Relaxed crystal structures

Co6Zn2CN (P4/mmm), relaxed in r2SCAN:
{"group": "P4/mmm", "cell": {"a": 3.717, "c": 7.459}, "sites": [["Co", "2e", 0, 0.5, 0.5], ["Co", "2f", 0, 0.5, 0], ["Co", "2g", 0, 0, 0.2502], ["Zn", "2h", 0.5, 0.5, 0.247], ["C", "1a", 0, 0, 0], ["N", "1b", 0, 0, 0.5]]}

Co3CuN (Pm-3m), relaxed in r2SCAN:
{"group": "Pm-3m", "cell": {"a": 3.722}, "sites": [["Co", "3c", 0, 0.5, 0.5], ["Cu", "1a", 0, 0, 0], ["N", "1b", 0.5, 0.5, 0.5]]}

Co3GaN (Pm-3m), relaxed in r2SCAN:
{"group": "Pm-3m", "cell": {"a": 3.722}, "sites": [["Co", "3c", 0, 0.5, 0.5], ["Ga", "1a", 0, 0, 0], ["N", "1b", 0.5, 0.5, 0.5]]}
